Relaxed surfaces of BaCl2 (Fm-3m)

Miller indices refer to the conventional cell with roughly a = 7.3 Å. A slab's termination, or an adsorbate's site, needn't be the most stable one. Unless it was free, the lattice is the bulk crystal's, which may come from another functional.

A (111) slab (4 Ba and 8 Cl atoms), relaxed in r2SCAN+rVV10:
12
Lattice="5.1553 0 0 -2.5777 4.4647 0 0 0 30.5326" pbc="T T F"
Cl 2.578 1.488 7.868
Ba 0 0 8.964
Cl 0 2.976 10.023
Cl 0 0 12.096
Ba 0 2.976 13.159
Cl 2.578 1.488 14.212
Cl 0 2.976 16.32
Ba 2.578 1.488 17.373
Cl 0 0 18.436
Cl 2.578 1.488 20.509
Ba 0 0 21.568
Cl 0 2.976 22.665

A (331) slab (9 Ba and 18 Cl atoms), relaxed in r2SCAN+rVV10:
27
Lattice="5.1553 0 0 2.5777 11.2358 0 0 0 30.0172" pbc="T T F"
Cl 2.578 1.926 7.878
Ba 5.155 0.167 8.535
Cl 5.155 9.649 8.656
Cl 5.155 5.835 9.483
Ba 2.578 4.174 10.048
Cl 5.155 2.404 10.543
Cl 2.578 10.072 11.27
Ba 5.155 8.246 11.498
Cl 2.578 6.531 12.069
Cl 2.578 2.966 12.946
Ba 5.155 1.188 13.431
Cl 5.155 10.633 13.701
Cl 5.155 7.092 14.515
Ba 2.578 5.322 15.009
Cl 5.155 3.553 15.502
Cl 5.155 0.011 16.317
Ba 5.155 9.457 16.587
Cl 2.578 7.678 17.071
Cl 2.578 4.114 17.948
Ba 5.155 2.398 18.519
Cl 2.578 0.572 18.747
Cl 5.155 8.241 19.474
Ba 2.578 6.471 19.969
Cl 5.155 4.81 20.535
Cl 5.155 0.995 21.361
Ba 5.155 10.478 21.483
Cl 2.578 8.718 22.14

A (110) slab (12 Ba and 24 Cl atoms), relaxed in r2SCAN+rVV10:
36
Lattice="5.1553 0 0 0 14.5815 0 0 0 31.266" pbc="T T F"
Cl 2.578 1.823 7.917
Cl 2.578 12.759 7.917
Ba 0 0 8.165
Cl 0 5.369 10.386
Cl 0 9.213 10.386
Ba 2.578 3.636 10.524
Ba 2.578 10.946 10.524
Cl 0 1.797 10.579
Cl 0 12.784 10.579
Ba 0 7.291 12.91
Cl 2.578 5.48 13.033
Cl 2.578 9.101 13.033
Ba 0 0 13.144
Cl 2.578 1.832 13.083
Cl 2.578 12.75 13.083
Cl 0 1.871 15.633
Ba 2.578 3.727 15.633
Cl 0 5.52 15.633
Cl 0 9.062 15.633
Ba 2.578 10.855 15.633
Cl 0 12.71 15.633
Ba 0 0 18.122
Cl 2.578 1.832 18.183
Cl 2.578 5.48 18.233
Cl 2.578 9.101 18.233
Cl 2.578 12.75 18.183
Ba 0 7.291 18.356
Cl 0 1.797 20.687
Ba 2.578 3.636 20.742
Ba 2.578 10.946 20.742
Cl 0 12.784 20.687
Cl 0 5.369 20.88
Cl 0 9.213 20.88
Ba 0 0 23.101
Cl 2.578 1.823 23.349
Cl 2.578 12.759 23.349

A (211) slab (20 Ba and 40 Cl atoms), relaxed in r2SCAN+rVV10:
60
Lattice="10.3107 0 0 5.1553 12.628 0 0 0 30.6822" pbc="T T F"
Cl 7.733 11.772 7.829
Cl 7.733 5.718 7.852
Ba 7.733 8.622 8.253
Cl 5.027 3.087 9.337
Cl 10.439 3.087 9.337
Cl 5.12 9.614 9.36
Cl 10.346 9.614 9.36
Ba 0.183 0.046 9.593
Ba 4.972 0.046 9.593
Ba 7.733 4.236 10.548
Cl 7.733 0.905 10.647
Cl 12.888 7.27 10.892
Ba 2.578 4.224 10.969
Cl 7.733 7.421 10.991
Cl 2.578 1.052 11.093
Cl 5.23 5.224 12.328
Cl 10.236 5.224 12.328
Ba 5.09 8.39 12.304
Ba 10.376 8.39 12.304
Cl 5.17 11.596 12.447
Cl 10.296 11.596 12.447
Cl 7.733 3.134 13.73
Cl 12.888 9.523 13.782
Ba 7.733 0.041 13.879
Cl 2.578 3.17 13.9
Cl 7.733 9.473 13.866
Ba 7.733 12.605 14.011
Ba 5.214 4.209 15.341
Ba 10.252 4.209 15.341
Cl 5.16 7.355 15.283
Cl 10.306 7.355 15.283
Cl 5.16 1.064 15.399
Cl 10.306 1.064 15.399
Ba 12.888 8.441 16.672
Cl 2.578 5.249 16.782
Ba 7.733 8.378 16.803
Cl 12.888 11.574 16.816
Cl 7.733 11.524 16.901
Cl 7.733 5.284 16.952
Cl 5.141 9.45 18.235
Cl 10.325 9.45 18.235
Ba 0.065 0.028 18.378
Ba 5.09 0.028 18.378
Cl 5.23 3.195 18.354
Cl 10.236 3.195 18.354
Cl 12.888 7.366 19.589
Cl 7.733 0.997 19.691
Ba 2.578 4.194 19.713
Cl 2.578 1.149 19.79
Cl 7.733 7.514 20.036
Ba 7.733 4.183 20.134
Ba 4.972 8.373 21.089
Ba 10.494 8.373 21.089
Cl 5.027 5.331 21.345
Cl 10.439 5.331 21.345
Cl 5.19 11.433 21.323
Cl 10.276 11.433 21.323
Ba 12.888 12.425 22.429
Cl 7.733 2.701 22.831
Cl 12.888 9.275 22.854
